Relaxed crystal structures

Sc(SeH)S (Cmc21), relaxed in HSE06+D3:
{"group": "Cmc2_1", "cell": {"a": 3.765, "b": 17.424, "c": 5.034}, "sites": [["Sc", "4a", 0, 0.194, 0], ["H", "4a", 0, 0.4373, 0.2527], ["Se", "4a", 0, 0.4158, 0.5345], ["S", "4a", 0, 0.2033, 0.5011]]}

ScO(OH) (Cmc21), relaxed in HSE06+D3:
{"group": "Cmc2_1", "cell": {"a": 3.227, "b": 12.742, "c": 4.001}, "sites": [["Sc", "4a", 0, 0.1753, 0], ["H", "4a", 0, 0.4844, 0.3164], ["O", "4a", 0, 0.4315, 0.4969], ["O", "4a", 0, 0.2147, 0.4995]]}

ScIrHCl (Cmcm), relaxed in r2SCAN+rVV10:
{"group": "Cmcm", "cell": {"a": 3.361, "b": 21.157, "c": 4.211}, "sites": [["Sc", "4c", 0, 0.1546, 0.25], ["Ir", "4c", 0, 0.7608, 0.25], ["H", "4c", 0, 0.8402, 0.25], ["Cl", "4c", 0, 0.5695, 0.25]]}

ScHIBr (Cmc21), relaxed in HSE06+D3:
{"group": "Cmc2_1", "cell": {"a": 3.661, "b": 14.283, "c": 6.259}, "sites": [["Sc", "4a", 0, 0.2498, 0], ["H", "4a", 0, 0.2483, 0.6682], ["I", "4a", 0, 0.394, 0.3348], ["Br", "4a", 0, 0.1264, 0.3332]]}

ScHBrCl (Cmc21), relaxed in HSE06+D3:
{"group": "Cmc2_1", "cell": {"a": 3.499, "b": 13.266, "c": 6.02}, "sites": [["Sc", "4a", 0, 0.25, 0], ["H", "4a", 0, 0.2514, 0.6669], ["Cl", "4a", 0, 0.3743, 0.3327], ["Br", "4a", 0, 0.1097, 0.3344]]}

ScH2I (Cmc21), relaxed in r2SCAN+rVV10:
{"group": "Cmc2_1", "cell": {"a": 3.569, "b": 14.687, "c": 5.67}, "sites": [["Sc", "4a", 0, 0.2484, 0], ["H", "4a", 0, 0.2472, 0.6582], ["I", "4a", 0, 0.402, 0.3338], ["H", "4a", 0, 0.1918, 0.3304]]}

ScNHI (Cmcm), relaxed in r2SCAN+rVV10:
{"group": "Cmcm", "cell": {"a": 3.773, "b": 18.762, "c": 4.463}, "sites": [["Sc", "4c", 0, 0.2152, 0.25], ["N", "4c", 0, 0.7751, 0.25], ["H", "4c", 0, 0.8303, 0.25], ["I", "4c", 0, 0.5953, 0.25]]}

ScHBrF (Cmc21), relaxed in HSE06+D3:
{"group": "Cmc2_1", "cell": {"a": 3.393, "b": 12.206, "c": 5.709}, "sites": [["Sc", "4a", 0, 0.248, 0], ["H", "4a", 0, 0.2586, 0.6654], ["F", "4a", 0, 0.339, 0.3231], ["Br", "4a", 0, 0.0895, 0.3418]]}

ScHICl (Cmc21), relaxed in HSE06+D3:
{"group": "Cmc2_1", "cell": {"a": 3.616, "b": 13.917, "c": 6.123}, "sites": [["Sc", "4a", 0, 0.25, 0], ["H", "4a", 0, 0.2469, 0.6682], ["I", "4a", 0, 0.4003, 0.3356], ["Cl", "4a", 0, 0.1354, 0.332]]}

AuScHCl (Cmc21), relaxed in r2SCAN+rVV10:
{"group": "Cmc2_1", "cell": {"a": 3.448, "b": 12.621, "c": 6.052}, "sites": [["Sc", "4a", 0, 0.2516, 0], ["H", "4a", 0, 0.2472, 0.6668], ["Au", "4a", 0, 0.4053, 0.3387], ["Cl", "4a", 0, 0.1119, 0.33]]}

ScHTeS (Cmc21), relaxed in HSE06+D3:
{"group": "Cmc2_1", "cell": {"a": 3.901, "b": 19.26, "c": 5.006}, "sites": [["Sc", "4a", 0, 0.2013, 0], ["H", "4a", 0, 0.4292, 0.2145], ["Te", "4a", 0, 0.4102, 0.5374], ["S", "4a", 0, 0.2091, 0.5009]]}
